Relaxed structures: amorphous Co75B13P12

A learned potential made each cell by melting and quenching, and DFT then relaxed it at 0 K.

A cell of the glass, with its volume free (13 B, 75 Co and 12 P atoms), relaxed in r2SCAN:
100
Lattice="10.0516 0 0 0 10.0516 0 0 0 10.0516" pbc="T T T"
Co 8.336 2.078 0.098
Co 7.61 5.744 0.12
Co 1.414 6.443 0.214
Co 9.831 8.163 0.301
P 4.338 4.579 0.663
Co 0.616 2.201 1.004
Co 6.587 3.825 0.976
Co 5.793 9.015 1.194
Co 1.34 9.812 1.201
Co 9.004 0.105 1.31
Co 3.062 8.062 1.299
Co 5.478 6.515 1.399
Co 7.815 7.8 1.426
Co 3.881 0.501 1.453
Co 6.415 1.304 1.48
P 1.01 4.414 1.566
Co 9.491 6.024 1.603
Co 3.076 2.912 1.716
Co 2.914 5.633 1.896
Co 8.904 3.688 1.984
B 8.218 1.827 2.149
Co 0.752 7.791 2.596
P 1.829 1.296 2.677
P 5.009 2.267 2.733
Co 5.013 4.456 2.718
Co 7.269 5.528 2.743
P 4.549 8.108 2.911
Co 7.657 10.035 3.145
Co 6.986 3.094 3.323
Co 0.103 9.952 3.345
Co 1.012 3.142 3.417
Co 5.257 0.087 3.453
Co 1.079 5.483 3.54
Co 6.647 7.925 3.489
Co 2.734 9.491 3.45
B 9.253 6.47 3.571
Co 2.853 7.151 3.913
Co 9.053 1.978 4.013
Co 3.451 1.773 4.102
P 3.32 4.97 4.065
Co 8.918 4.495 4.272
Co 5.227 6.224 4.35
B 7.76 6.485 4.483
B 0.527 7.016 4.62
Co 8.944 8.312 4.652
Co 4.965 3.423 4.914
B 6.529 9.335 4.948
Co 1.262 1.269 5.011
Co 1.357 8.654 5.153
Co 6.808 4.873 5.305
Co 4.702 8.546 5.281
B 9.833 10.034 5.45
Co 7.856 0.534 5.467
P 7.17 2.585 5.489
P 0.306 3.359 5.533
Co 2.476 3.656 5.55
Co 5.469 1.015 5.724
B 3.782 6.826 5.689
Co 3.179 0.213 5.903
Co 1.858 6.089 5.89
Co 9.236 6.136 6.046
Co 7.081 7.579 6.036
B 3.84 2.244 6.173
Co 4.427 5.158 6.553
Co 9.713 1.638 6.87
Co 8.5 3.759 6.886
Co 8.759 9.386 7.124
Co 1.084 9.684 7.133
Co 5.886 3.265 7.229
Co 2.886 7.964 7.15
B 4.398 9.305 7.157
Co 2.069 1.83 7.278
Co 5.117 7.219 7.437
Co 6.345 9.37 7.448
Co 0.86 4.254 7.49
Co 7.059 5.668 7.488
Co 7.431 1.486 7.843
Co 4.517 1.191 7.907
Co 3.55 3.453 7.911
P 2.61 5.599 7.937
Co 0.746 6.912 7.907
B 9.233 5.465 7.995
B 2.887 9.983 7.978
Co 8.384 7.376 8.288
B 10.01 8.669 8.451
P 0.652 2.536 8.863
P 7.412 3.698 8.913
Co 5.462 5.003 8.941
Co 0.004 0.488 9.171
Co 4.309 9.054 9.207
Co 1.901 8.714 9.284
Co 6.273 7.521 9.413
Co 7.838 9.54 9.436
P 5.905 0.587 9.537
Co 3.728 6.611 9.541
Co 2.561 1.277 9.633
B 9.522 6.278 9.571
Co 9.656 4.285 9.706
Co 2.269 4.13 9.801
Co 4.711 2.507 9.923

A cell of the glass, with its volume free (13 B, 75 Co and 12 P atoms), relaxed in r2SCAN:
100
Lattice="10.0634 0 0 0 10.0634 0 0 0 10.0634" pbc="T T T"
Co 2.163 6.194 0.165
Co 2.786 3.697 0.288
Co 6.679 1.999 0.395
Co 8.296 6.286 0.618
Co 3.521 8.184 0.726
P 2.1 1.439 0.889
Co 4.289 1.607 0.868
Co 0.649 3.083 1.32
Co 4.296 5.702 1.289
Co 8.041 0.303 1.385
P 8.904 4.268 1.472
Co 5.275 9.646 1.601
Co 0.372 5.894 1.702
Co 6.743 4.243 1.772
Co 1.077 8.289 1.8
Co 0.293 0.762 1.988
Co 7.366 8.098 2.001
P 6.285 6.315 2.221
Co 4.357 3.519 2.26
Co 2.268 4.736 2.334
B 9.327 7.465 2.286
Co 2.881 10.007 2.279
P 2.689 6.905 2.426
Co 6.093 1.581 2.635
Co 8.523 2.384 2.6
Co 4.74 7.675 2.904
B 4.123 1.281 2.963
Co 2.302 2.369 2.974
Co 8.329 5.972 3.169
Co 9.276 9.115 3.343
P 7.107 9.793 3.381
B 1.206 9.755 3.485
Co 0.313 3.88 3.573
P 6.695 3.327 3.789
Co 5.389 5.141 3.864
Co 0.978 6.496 3.976
Co 2.718 8.434 4.081
Co 4.886 9.866 4.22
Co 0.038 1.292 4.386
Co 4.509 2.566 4.386
Co 2.854 4.493 4.479
Co 6.616 7.763 4.471
Co 2.623 0.831 4.809
B 1.566 2.725 4.829
Co 6.714 1.34 5.023
P 9.317 5.314 5.042
Co 8.509 3.241 5.052
P 4.517 7.421 5.172
Co 9.045 7.391 5.346
Co 0.784 8.977 5.335
Co 8.144 9.641 5.369
Co 7.14 5.823 5.806
Co 6.056 3.544 5.884
Co 2.423 6.808 5.905
Co 0.897 4.301 6.001
Co 4.531 5.345 6.108
B 9.818 0.308 6.329
Co 3.119 3.004 6.287
B 7.44 7.8 6.386
Co 4.82 1.306 6.51
Co 3.522 9.065 6.466
Co 0.928 1.856 6.595
Co 5.956 9.135 6.567
B 2.693 4.973 6.672
Co 8.394 1.571 6.814
P 0.566 7.543 7.018
P 7.86 3.823 7.123
B 6.654 0.786 7.157
P 2.766 0.939 7.283
Co 9.149 5.651 7.43
B 4.757 3.613 7.468
Co 8.839 8.938 7.534
Co 5.127 7.169 7.562
Co 1.15 9.588 7.747
Co 6.167 5.003 7.881
Co 9.692 3.236 8.033
Co 1.406 5.82 7.96
Co 6.378 2.494 8.144
B 9.672 0.923 8.21
Co 1.892 3.665 8.158
Co 7.505 7.029 8.331
Co 2.672 7.723 8.415
Co 3.842 2.319 8.643
Co 3.794 5.205 8.569
B 4.372 8.721 8.691
Co 5.312 0.43 8.889
Co 7.653 0.358 8.952
Co 1.241 1.732 9.075
Co 2.951 0.022 9.382
B 4.328 6.988 9.448
Co 0.102 7.371 9.351
Co 7.807 4.197 9.461
Co 0.159 4.789 9.674
Co 6.045 8.442 9.797
Co 5.224 3.759 9.935
Co 6.049 6.019 9.921
B 1.636 8.624 9.917
Co 10.009 9.79 9.919
P 8.291 8.477 10.034
Co 9.019 2.084 10.055

A cell of the glass, with its volume free (13 B, 75 Co and 12 P atoms), relaxed in r2SCAN:
100
Lattice="10.0506 0 0 0 10.0506 0 0 0 10.0506" pbc="T T T"
Co 4.079 7.133 0.046
P 6.96 3.508 0.171
B 0.379 4.334 0.285
Co 3.283 9.635 0.6
Co 5.235 4.804 0.743
P 3.407 3.139 0.823
Co 1.855 7.668 0.807
B 5.123 8.636 0.834
Co 1.729 1.524 0.86
Co 5.231 2.105 0.93
Co 2.702 5.431 0.939
P 9.798 0.634 1.253
Co 7.639 1.37 1.3
Co 7.721 5.317 1.502
Co 6.014 6.971 1.49
Co 9.682 8.465 1.543
Co 9.092 3.418 1.681
Co 0.177 5.888 1.705
Co 7.264 8.998 1.661
Co 1.528 3.7 1.931
B 8.179 7.16 1.966
B 4.24 6.028 2.245
Co 5.166 9.999 2.245
Co 6.659 3.434 2.337
Co 3.654 7.978 2.427
Co 3.321 1.542 2.625
Co 1.588 9.746 2.662
Co 4.215 3.999 2.836
P 1.145 7.662 2.939
Co 0.512 1.909 3.084
Co 8.884 0.067 3.201
P 5.54 1.913 3.217
B 8.73 5.95 3.191
Co 2.372 5.749 3.317
Co 6.025 5.595 3.404
B 7.88 4.395 3.515
Co 5.977 8.107 3.615
Co 8.221 2.211 3.781
Co 9.941 4.272 3.759
Co 8.355 7.913 3.794
P 3.738 9.741 3.907
Co 2.343 3.13 4.123
Co 6.392 0.231 4.379
Co 0.307 6.487 4.52
Co 4.276 6.793 4.469
B 9.92 1.02 4.736
Co 6.177 3.636 4.731
Co 1.978 0.85 4.805
Co 2.409 8.258 4.9
B 1.437 4.75 5.005
Co 0.161 8.924 5.032
Co 4.405 1.692 5.112
Co 7.981 5.818 5.073
Co 3.7 4.623 5.278
B 2.298 6.206 5.417
Co 8.402 3.623 5.55
Co 8.276 0.107 5.562
Co 0.639 2.925 5.678
Co 7.093 8.045 5.731
Co 4.739 9.138 5.805
Co 5.798 5.723 5.987
B 9.092 7.226 6.046
Co 6.892 1.891 6.298
P 5.043 3.466 6.624
Co 0.315 0.719 6.659
Co 3.57 6.872 6.825
Co 1 7.077 6.759
B 1.24 9.04 6.847
Co 3.01 2.662 6.914
Co 9.503 5.23 6.946
Co 2.849 0.166 6.953
Co 1.84 4.845 7.011
P 5.613 7.611 7.261
Co 4.99 1.196 7.499
Co 9.299 8.665 7.49
Co 6.681 9.6 7.527
Co 9.019 2.803 7.566
Co 6.976 4.124 7.57
Co 7.641 6.482 7.637
P 8.507 0.692 7.75
P 1.194 2.17 7.962
Co 5.263 5.76 8.414
Co 4.335 9.09 8.447
B 0.283 4.084 8.465
Co 2.226 8.156 8.509
P 3.066 5.681 8.695
Co 6.999 1.886 8.825
Co 4.772 3.325 8.82
Co 1.061 0.107 8.971
Co 3.326 1.352 9.124
Co 0.834 5.951 9.157
Co 2.111 3.705 9.258
Co 8.606 4.652 9.316
Co 6.364 7.908 9.335
P 0.146 8.09 9.467
B 6.798 5.772 9.666
Co 8.429 9.716 9.688
Co 9.879 2.341 9.776
Co 5.81 0.174 9.853
Co 8.423 7.005 10.012

A cell of the glass, with its volume free (13 B, 75 Co and 12 P atoms), relaxed in r2SCAN:
100
Lattice="10.0589 0 0 0 10.0589 0 0 0 10.0589" pbc="T T T"
Co 7.193 6.011 0.029
Co 4.741 1.905 0.089
Co 9.995 6.851 0.24
Co 7.864 8.361 0.294
Co 7.16 1.771 0.38
Co 9.063 4.687 0.557
Co 4.31 5.773 0.571
B 1.268 5.148 0.735
B 8.322 0.144 0.757
Co 0.764 3.183 1.023
Co 6.544 4.019 0.99
Co 4.106 8.356 0.96
B 4.051 0.336 1.096
Co 2.13 9.723 1.167
P 4.355 3.627 1.387
Co 2.041 7.044 1.486
Co 6.051 9.964 1.518
Co 0.024 0.86 1.665
Co 2.782 2.012 1.706
P 8.574 7.007 1.887
Co 8.587 2.991 2.061
Co 6.229 7.252 2.106
B 7.729 1.095 2.284
Co 2.566 4.606 2.259
Co 0.415 8.496 2.39
Co 5.933 2.341 2.503
Co 0.197 5.486 2.461
P 3.852 6.565 2.623
Co 8.155 9.119 2.667
Co 7.641 5.208 2.786
Co 5.21 4.935 2.968
Co 4.189 0.734 3.155
Co 0.82 2.873 3.239
Co 1.656 0.587 3.325
Co 3.203 8.539 3.289
P 5.511 8.942 3.381
B 7.639 2.359 3.664
Co 9.181 1.116 3.799
Co 6.629 0.604 4.129
Co 8.953 6.893 4.093
Co 1.309 7.12 4.166
P 1.231 4.838 4.328
Co 9.121 4.033 4.426
Co 6.709 3.853 4.465
Co 3.271 5.514 4.545
Co 5.156 7.118 4.519
Co 2.747 2.93 4.639
Co 9.822 9.085 4.63
Co 7.221 8.335 4.813
B 3.116 0.99 4.899
P 4.703 4.116 5.189
Co 5.001 1.901 5.295
P 3.129 7.551 5.338
Co 1.992 9.412 5.262
Co 0.807 1.537 5.352
Co 4.48 9.552 5.374
Co 7.941 2.163 5.636
Co 7.519 5.866 5.732
Co 10.051 5.974 5.962
B 0.774 7.908 6.032
P 8.726 0.238 6.116
Co 1.179 3.811 6.388
Co 8.801 8.007 6.607
Co 6.642 9.772 6.657
Co 8.811 3.966 6.801
Co 5.016 5.727 6.784
P 5.191 8.023 6.78
Co 2.621 1.186 6.895
Co 6.218 3.421 6.856
Co 2.532 6.05 6.884
Co 3.639 3.557 7.175
Co 0.575 9.775 7.177
Co 2.849 8.697 7.291
Co 10.007 1.989 7.519
Co 4.987 1.299 7.596
B 0.811 5.48 7.727
Co 7.582 1.654 7.836
P 6.871 5.347 7.871
B 1.905 2.804 8.013
Co 0.762 7.52 8.008
Co 6.88 7.584 8.075
Co 8.934 5.919 8.219
B 3.709 5.29 8.419
Co 8.451 9.74 8.42
B 3.374 2.044 8.648
Co 4.187 7.27 8.629
B 8.973 7.839 8.746
B 6.124 2.448 8.813
Co 0.413 3.947 8.854
Co 7.818 3.702 8.961
Co 5.304 4.242 8.995
Co 3.524 10.037 9.129
Co 6.142 9.997 9.145
Co 2.091 6.018 9.259
Co 1.554 1.429 9.546
P 2.239 8.206 9.557
Co 9.298 1.814 9.738
Co 2.866 3.732 9.729
Co 0.13 9.334 9.88
P 5.809 7.759 9.989
